Relaxed crystal structures

Mg8Cd8Zn15SnTe32 (P-4), relaxed in HSEsol:
{"group": "P-4", "cell": {"a": 12.537, "c": 12.664}, "sites": [["Sn", "1a", 0, 0, 0], ["Zn", "1c", 0.5, 0.5, 0], ["Zn", "2g", 0, 0.5, -0.0002], ["Zn", "4h", 0.2567, 0.2569, -0.0004], ["Zn", "1b", 0, 0, 0.5], ["Zn", "1d", 0.5, 0.5, 0.5], ["Zn", "2g", 0, 0.5, 0.5005], ["Zn", "4h", 0.2501, 0.2503, 0.5003], ["Mg", "4h", 0.2549, -0.001, 0.2539], ["Mg", "4h", 0.2497, 0.5, 0.2507], ["Cd", "4h", -0.0015, 0.2548, 0.2539], ["Cd", "4h", 0.5, 0.2501, 0.2507], ["Te", "4h", 0.1435, 0.141, 0.1312], ["Te", "4h", 0.6255, 0.1248, 0.1162], ["Te", "4h", 0.1266, 0.6235, 0.1161], ["Te", "4h", 0.6228, 0.6205, 0.1181], ["Te", "4h", 0.3761, 0.374, 0.6162], ["Te", "4h", 0.8751, 0.3756, 0.6144], ["Te", "4h", 0.3779, 0.8734, 0.614], ["Te", "4h", 0.8759, 0.874, 0.6164]]}

Mg8Cd8Zn15PtTe32 (P-4), relaxed in HSEsol:
{"group": "P-4", "cell": {"a": 12.55, "c": 12.412}, "sites": [["Pt", "1a", 0, 0, 0], ["Zn", "1c", 0.5, 0.5, 0], ["Zn", "2g", 0, 0.5, -0.0002], ["Zn", "4h", 0.258, 0.2585, -0.0071], ["Zn", "1b", 0, 0, 0.5], ["Zn", "1d", 0.5, 0.5, 0.5], ["Zn", "2g", 0, 0.5, 0.5], ["Zn", "4h", 0.2473, 0.247, 0.5037], ["Mg", "4h", 0.2458, 0.0023, 0.2415], ["Mg", "4h", 0.2495, 0.4978, 0.2539], ["Cd", "4h", 0.0036, 0.2467, 0.2413], ["Cd", "4h", 0.497, 0.2492, 0.2543], ["Te", "4h", 0.131, 0.1296, 0.0974], ["Te", "4h", 0.6225, 0.1248, 0.1193], ["Te", "4h", 0.1267, 0.6206, 0.119], ["Te", "4h", 0.6242, 0.6219, 0.1182], ["Te", "4h", 0.3753, 0.3736, 0.6154], ["Te", "4h", 0.8783, 0.3693, 0.616], ["Te", "4h", 0.3718, 0.8755, 0.6157], ["Te", "4h", 0.8783, 0.877, 0.6223]]}

Mg8Cd8Zn15SiTe32 (P-4), relaxed in HSEsol:
{"group": "P-4", "cell": {"a": 12.502, "c": 12.645}, "sites": [["Si", "1a", 0, 0, 0], ["Zn", "1c", 0.5, 0.5, 0], ["Zn", "2g", 0, 0.5, -0.0001], ["Zn", "4h", 0.2545, 0.2546, -0.0006], ["Zn", "1b", 0, 0, 0.5], ["Zn", "1d", 0.5, 0.5, 0.5], ["Zn", "2g", 0, 0.5, 0.5004], ["Zn", "4h", 0.2499, 0.25, 0.5003], ["Mg", "4h", 0.2521, 0, 0.2514], ["Mg", "4h", 0.2497, 0.5, 0.2506], ["Cd", "4h", -0.0006, 0.2522, 0.2517], ["Cd", "4h", 0.4999, 0.2498, 0.2506], ["Te", "4h", 0.1344, 0.1326, 0.1216], ["Te", "4h", 0.6257, 0.1243, 0.1164], ["Te", "4h", 0.1263, 0.6236, 0.1163], ["Te", "4h", 0.624, 0.6219, 0.1177], ["Te", "4h", 0.376, 0.3739, 0.6162], ["Te", "4h", 0.8757, 0.3744, 0.6154], ["Te", "4h", 0.3768, 0.8738, 0.6151], ["Te", "4h", 0.8762, 0.8741, 0.6167]]}

Mg8Cd7Zn16PoTe32 (Cm), no spin, relaxed in HSEsol:
{"group": "Cm", "cell": {"a": 17.634, "b": 17.613, "c": 12.733, "beta": 89.68}, "sites": [["Po", "2a", 0.9527, 0, 0.9563], ["Cd", "2a", 0.4995, 0, -0.0003], ["Cd", "4b", 0.25, 0.2496, 0.0005], ["Cd", "2a", 0.2525, 0, 0.4999], ["Cd", "2a", 0.7499, 0, 0.5007], ["Cd", "4b", 0.0002, 0.2515, 0.4993], ["Mg", "2a", -0.0003, 0, 0.4998], ["Mg", "2a", 0.5011, 0, 0.5], ["Mg", "4b", 0.2473, 0.2489, 0.4977], ["Mg", "2a", 0.2449, 0, 0.0089], ["Mg", "2a", 0.7547, 0, -0.003], ["Mg", "4b", 0.0019, 0.2511, 0.005], ["Zn", "4b", 0.1287, 0.1196, 0.2494], ["Zn", "4b", 0.3764, 0.1239, 0.2502], ["Zn", "4b", 0.6259, 0.1239, 0.2468], ["Zn", "4b", 0.8768, 0.13, 0.2591], ["Zn", "4b", 0.1312, 0.1249, 0.7464], ["Zn", "4b", 0.3748, 0.1243, 0.7511], ["Zn", "4b", 0.6246, 0.1248, 0.7517], ["Zn", "4b", 0.8696, 0.1296, 0.7401], ["Te", "2a", 0.1197, 0, 0.1336], ["Te", "2a", 0.3738, 0, 0.1331], ["Te", "2a", 0.6269, 0, 0.1286], ["Te", "2a", 0.8619, 0, 0.1553], ["Te", "4b", 0.3761, 0.2499, 0.1346], ["Te", "4b", 0.6254, 0.2516, 0.1363], ["Te", "4b", 0.9983, 0.1394, 0.8481], ["Te", "4b", 0.4993, 0.1268, 0.8673], ["Te", "4b", 0.2507, 0.1223, 0.869], ["Te", "4b", 0.7499, 0.1252, 0.8654], ["Te", "2a", 0.3772, 0, 0.6345], ["Te", "2a", 0.6238, 0, 0.6352], ["Te", "2a", 0.8755, 0, 0.6335], ["Te", "2a", 0.1249, 0, 0.6323], ["Te", "4b", 0.6253, 0.2489, 0.6338], ["Te", "4b", 0.8713, 0.2547, 0.6277], ["Te", "4b", 0.2518, 0.1256, 0.3668], ["Te", "4b", 0.7484, 0.1263, 0.3679], ["Te", "4b", 0.5014, 0.123, 0.3649], ["Te", "4b", 0.0026, 0.1249, 0.3687]]}

Mg7Cd7Zn13SnTe28 (C2), relaxed in HSEsol:
{"group": "C2", "cell": {"a": 19.744, "b": 12.64, "c": 14.107, "beta": 98.46}, "sites": [["Sn", "2a", 0, 0.0189, 0], ["Zn", "4c", 0.1435, -0.0008, 0.4211], ["Zn", "4c", 0.2866, -0.0012, 0.8563], ["Zn", "4c", 0.4293, 0.0019, 0.287], ["Zn", "4c", 0.0754, -0.0019, 0.6994], ["Zn", "4c", 0.2159, 0.0017, 0.1428], ["Zn", "4c", 0.3555, 0.0022, 0.5674], ["Zn", "2a", 0, 0.4984, 0], ["Mg", "4c", 0.0713, 0.2566, 0.2201], ["Mg", "4c", 0.2138, 0.2496, 0.6431], ["Mg", "4c", 0.3557, 0.2474, 0.0742], ["Mg", "2b", 0, 0.7502, 0.5], ["Cd", "4c", 0.1456, 0.2539, 0.9255], ["Cd", "4c", 0.2841, 0.2515, 0.3576], ["Cd", "4c", 0.429, 0.246, 0.7828], ["Cd", "2b", 0, 0.2511, 0.5], ["Te", "4c", 0.0417, 0.1312, 0.826], ["Te", "4c", 0.177, 0.1178, 0.281], ["Te", "4c", 0.3197, 0.1139, 0.712], ["Te", "4c", 0.4632, 0.1144, 0.1416], ["Te", "4c", 0.6071, 0.1188, 0.5722], ["Te", "4c", 0.7497, 0.1143, 1.0011], ["Te", "4c", 0.8898, 0.1164, 0.4388], ["Te", "4c", 0.8856, 0.873, 0.9253], ["Te", "4c", 0.0347, 0.8818, 0.358], ["Te", "4c", 0.1788, 0.883, 0.7855], ["Te", "4c", 0.3212, 0.887, 0.2185], ["Te", "4c", 0.463, 0.8887, 0.6395], ["Te", "4c", 0.6065, 0.8805, 0.0719], ["Te", "4c", 0.7503, 0.8829, 0.5035]]}

Mg7Cd8Zn16SnTe32 (P-42m), relaxed in HSEsol:
{"group": "P-42m", "cell": {"a": 12.481, "c": 12.715}, "sites": [["Sn", "1a", 0, 0, 0], ["Mg", "1d", 0.5, 0.5, 0], ["Mg", "2e", 0.5, 0, 0], ["Mg", "4n", 0.2504, 0.2504, 0.5], ["Cd", "1c", 0, 0, 0.5], ["Cd", "1b", 0.5, 0.5, 0.5], ["Cd", "2f", 0.5, 0, 0.5], ["Cd", "4n", 0.2518, 0.2518, -0.0005], ["Zn", "8o", -0.0006, 0.2537, 0.2543], ["Zn", "8o", 0.5003, 0.2506, 0.2499], ["Te", "4n", 0.1339, 0.1339, 0.1459], ["Te", "4n", 0.3772, 0.3772, 0.1339], ["Te", "8o", 0.6239, 0.1239, 0.1339], ["Te", "4n", 0.374, 0.374, 0.6336], ["Te", "4n", 0.1263, 0.1263, 0.6329], ["Te", "8o", 0.8728, 0.3762, 0.6319]]}

Mg8Cd7Zn16SnTe32 (P-42m), relaxed in HSEsol:
{"group": "P-42m", "cell": {"a": 12.484, "c": 12.696}, "sites": [["Sn", "1a", 0, 0, 0], ["Cd", "1d", 0.5, 0.5, 0], ["Cd", "2e", 0.5, 0, 0], ["Cd", "4n", 0.2507, 0.2507, 0.4999], ["Mg", "1c", 0, 0, 0.5], ["Mg", "1b", 0.5, 0.5, 0.5], ["Mg", "2f", 0.5, 0, 0.5], ["Mg", "4n", 0.2515, 0.2515, 0], ["Zn", "8o", -0.0004, 0.2535, 0.2543], ["Zn", "8o", 0.5004, 0.2505, 0.2495], ["Te", "4n", 0.1351, 0.1351, 0.1451], ["Te", "4n", 0.3748, 0.3748, 0.1337], ["Te", "8o", 0.6263, 0.1258, 0.1338], ["Te", "4n", 0.3763, 0.3763, 0.634], ["Te", "4n", 0.1244, 0.1244, 0.6328], ["Te", "8o", 0.8748, 0.3784, 0.6319]]}

Mg7Cd8Zn16SnTe32 (P-42m), relaxed in HSE06:
{"group": "P-42m", "cell": {"a": 12.64, "c": 12.837}, "sites": [["Sn", "1a", 0, 0, 0], ["Mg", "1d", 0.5, 0.5, 0], ["Mg", "2e", 0.5, 0, 0], ["Mg", "4n", 0.2504, 0.2504, 0.5001], ["Cd", "1c", 0, 0, 0.5], ["Cd", "1b", 0.5, 0.5, 0.5], ["Cd", "2f", 0.5, 0, 0.5], ["Cd", "4n", 0.2519, 0.2519, -0.0006], ["Zn", "8o", -0.0004, 0.2538, 0.2544], ["Zn", "8o", 0.5004, 0.2506, 0.2498], ["Te", "4n", 0.1336, 0.1336, 0.1457], ["Te", "4n", 0.3777, 0.3777, 0.1335], ["Te", "8o", 0.6235, 0.1234, 0.1335], ["Te", "4n", 0.3736, 0.3736, 0.6333], ["Te", "4n", 0.1268, 0.1268, 0.6325], ["Te", "8o", 0.8723, 0.3758, 0.6314]]}

Mg8Cd8Zn16GeTe31 (Cm), relaxed in HSEsol:
{"group": "Cm", "cell": {"a": 17.258, "b": 17.625, "c": 12.765, "beta": 90.26}, "sites": [["Ge", "2a", 0.0912, 0, 0.1591], ["Cd", "2a", 1.0379, 0, 0.9656], ["Cd", "2a", 0.4965, 0, 0.0024], ["Cd", "4b", 0.2491, 0.2501, 0.002], ["Cd", "2a", 0.2489, 0, 0.4947], ["Cd", "2a", 0.7501, 0, 0.4976], ["Cd", "4b", -0.0011, 0.2596, 0.5062], ["Mg", "2a", 0, 0, 0.5018], ["Mg", "2a", 0.4992, 0, 0.4998], ["Mg", "4b", 0.2502, 0.2505, 0.4913], ["Mg", "2a", 0.2243, 0, 0.0005], ["Mg", "2a", 0.7714, 0, 0.0083], ["Mg", "4b", 0.0005, 0.2503, -0.0015], ["Zn", "4b", 0.1145, 0.1219, 0.2459], ["Zn", "4b", 0.3712, 0.1234, 0.247], ["Zn", "4b", 0.6254, 0.1231, 0.2461], ["Zn", "4b", 0.8833, 0.1264, 0.2538], ["Zn", "4b", 0.1273, 0.1293, 0.7421], ["Zn", "4b", 0.3729, 0.1225, 0.7524], ["Zn", "4b", 0.6272, 0.1219, 0.7544], ["Zn", "4b", 0.8733, 0.1265, 0.746], ["Te", "2a", 0.3608, 0, 0.1277], ["Te", "2a", 0.633, 0, 0.1276], ["Te", "2a", 0.918, 0, 0.1418], ["Te", "4b", 0.3774, 0.2503, 0.135], ["Te", "4b", 0.6227, 0.2497, 0.136], ["Te", "4b", 0.0016, 0.1308, 0.8575], ["Te", "4b", 0.4998, 0.125, 0.868], ["Te", "4b", 0.2472, 0.1236, 0.8702], ["Te", "4b", 0.7536, 0.122, 0.873], ["Te", "2a", 0.3745, 0, 0.6338], ["Te", "2a", 0.6246, 0, 0.6346], ["Te", "2a", 0.8753, 0, 0.635], ["Te", "2a", 0.1255, 0, 0.6347], ["Te", "4b", 0.63, 0.2438, 0.6331], ["Te", "4b", 0.8701, 0.2536, 0.6353], ["Te", "4b", 0.2448, 0.1252, 0.3612], ["Te", "4b", 0.7528, 0.1237, 0.3613], ["Te", "4b", 0.4989, 0.1207, 0.3628], ["Te", "4b", 0.0005, 0.1304, 0.3824]]}

Mg7Cd8Zn16SnTe32 (P1), relaxed in HSEsol:
{"group": "P1", "cell": {"a": 12.532, "b": 12.497, "c": 12.637, "alpha": 90.02, "beta": 89.73, "gamma": 90.01}, "sites": [["Sn", "1a", -0.0005, 0.0083, 0.0005], ["Zn", "1a", 0.4988, 0.5024, 0.0001], ["Zn", "1a", 0.0001, 0.4988, -0.0001], ["Zn", "1a", 0.498, -0.0001, 0.0027], ["Zn", "1a", 0.2574, 0.2538, 0.0033], ["Zn", "1a", 0.744, 0.7436, -0.0013], ["Zn", "1a", 0.2548, 0.747, 0.0044], ["Zn", "1a", 0.7422, 0.2569, -0.001], ["Zn", "1a", 0.002, 0.0003, 0.4978], ["Zn", "1a", 0.4998, 0.4998, 0.5003], ["Zn", "1a", 0.0002, 0.5019, 0.5], ["Zn", "1a", 0.4985, -0.0005, 0.498], ["Zn", "1a", 0.25, 0.2484, 0.4988], ["Zn", "1a", 0.7503, 0.7496, 0.4997], ["Zn", "1a", 0.2503, 0.7518, 0.4981], ["Zn", "1a", 0.7498, 0.2501, 0.499], ["Zn", "1a", 0.2573, 0.9994, 0.2567], ["Mg", "1a", 0.7463, 0.0008, 0.2524], ["Mg", "1a", 0.9986, 0.7465, 0.747], ["Mg", "1a", 0.0002, 0.2559, 0.7454], ["Mg", "1a", 0.2498, 0.5004, 0.2512], ["Mg", "1a", 0.751, 0.4999, 0.2499], ["Mg", "1a", 0.4992, 0.7502, 0.7497], ["Mg", "1a", 0.4994, 0.25, 0.7495], ["Cd", "1a", 1.0012, 0.253, 0.2537], ["Cd", "1a", 0.0034, 0.7488, 0.253], ["Cd", "1a", 0.253, 0.001, 0.7477], ["Cd", "1a", 0.742, 0.9971, 0.7431], ["Cd", "1a", 0.4992, 0.2492, 0.2507], ["Cd", "1a", 0.4991, 0.7514, 0.2509], ["Cd", "1a", 0.2491, 0.4999, 0.7504], ["Cd", "1a", 0.7496, 0.5001, 0.7489], ["Te", "1a", 0.1511, 0.1352, 0.1396], ["Te", "1a", 0.8599, 0.8612, 0.1272], ["Te", "1a", 0.1366, 0.8593, 0.8735], ["Te", "1a", 0.854, 0.1449, 0.8632], ["Te", "1a", 0.6256, 0.1245, 0.116], ["Te", "1a", 0.37, 0.88, 0.1231], ["Te", "1a", 0.1254, 0.3714, 0.8857], ["Te", "1a", 0.8756, 0.6244, 0.8837], ["Te", "1a", 0.126, 0.6226, 0.1166], ["Te", "1a", 0.8742, 0.3739, 0.1161], ["Te", "1a", 0.6219, 0.8732, 0.8848], ["Te", "1a", 0.3765, 0.1257, 0.8843], ["Te", "1a", 0.6229, 0.6217, 0.1183], ["Te", "1a", 0.3776, 0.3798, 0.1185], ["Te", "1a", 0.619, 0.3786, 0.8821], ["Te", "1a", 0.3766, 0.6253, 0.8837], ["Te", "1a", 0.3751, 0.3731, 0.6158], ["Te", "1a", 0.6236, 0.6263, 0.6161], ["Te", "1a", 0.3742, 0.6238, 0.384], ["Te", "1a", 0.6257, 0.3758, 0.3832], ["Te", "1a", 0.8751, 0.3765, 0.613], ["Te", "1a", 0.1251, 0.626, 0.6145], ["Te", "1a", 0.3729, 0.1204, 0.3817], ["Te", "1a", 0.6252, 0.8752, 0.3851], ["Te", "1a", 0.377, 0.8734, 0.6147], ["Te", "1a", 0.6198, 0.1269, 0.6119], ["Te", "1a", 0.8746, 0.6236, 0.3841], ["Te", "1a", 0.1268, 0.3779, 0.3864], ["Te", "1a", 0.8769, 0.874, 0.6148], ["Te", "1a", 0.1239, 0.1256, 0.6166], ["Te", "1a", 0.8743, 0.1236, 0.3831], ["Te", "1a", 0.1315, 0.8806, 0.3784]]}

Mg7Cd8Zn16SnTe32 (Cm), relaxed in HSEsol:
{"group": "Cm", "cell": {"a": 17.622, "b": 17.634, "c": 12.655, "beta": 90.32}, "sites": [["Sn", "2a", 0.9154, 0, 0.9167], ["Mg", "2a", 0.495, 0, -0.0019], ["Mg", "4b", 0.2481, 0.2498, -0.0008], ["Mg", "2a", 0.2503, 0, 0.4981], ["Mg", "2a", 0.7506, 0, 0.502], ["Mg", "4b", -0.0005, 0.25, 0.4994], ["Cd", "2a", -0.0011, 0, 0.4982], ["Cd", "2a", 0.4999, 0, 0.4996], ["Cd", "4b", 0.2467, 0.2483, 0.4944], ["Cd", "2a", 0.2394, 0, 0.0073], ["Cd", "2a", 0.7422, 0, 0.0089], ["Cd", "4b", -0.0004, 0.2523, 0.0052], ["Zn", "4b", 0.1234, 0.1169, 0.2419], ["Zn", "4b", 0.3735, 0.1238, 0.2495], ["Zn", "4b", 0.6236, 0.1262, 0.251], ["Zn", "4b", 0.8751, 0.1273, 0.2531], ["Zn", "4b", 0.1304, 0.1248, 0.7462], ["Zn", "4b", 0.375, 0.1239, 0.7505], ["Zn", "4b", 0.6257, 0.1249, 0.7504], ["Zn", "4b", 0.8761, 0.132, 0.7448], ["Te", "2a", 0.1062, 0, 0.1189], ["Te", "2a", 0.3718, 0, 0.1318], ["Te", "2a", 0.6167, 0, 0.1369], ["Te", "2a", 0.8733, 0, 0.1411], ["Te", "4b", 0.3724, 0.2495, 0.134], ["Te", "4b", 0.6264, 0.2512, 0.1358], ["Te", "4b", 0.0042, 0.1313, 0.8608], ["Te", "4b", 0.5006, 0.1244, 0.866], ["Te", "4b", 0.2514, 0.1247, 0.8681], ["Te", "4b", 0.7514, 0.1251, 0.8673], ["Te", "2a", 0.3741, 0, 0.6331], ["Te", "2a", 0.6262, 0, 0.6341], ["Te", "2a", 0.8754, 0, 0.6367], ["Te", "2a", 0.1264, 0, 0.6314], ["Te", "4b", 0.6241, 0.2493, 0.6328], ["Te", "4b", 0.8735, 0.2541, 0.6283], ["Te", "4b", 0.2477, 0.1222, 0.3624], ["Te", "4b", 0.7493, 0.1232, 0.3667], ["Te", "4b", 0.4988, 0.1261, 0.3664], ["Te", "4b", 0.0009, 0.1264, 0.3662]]}
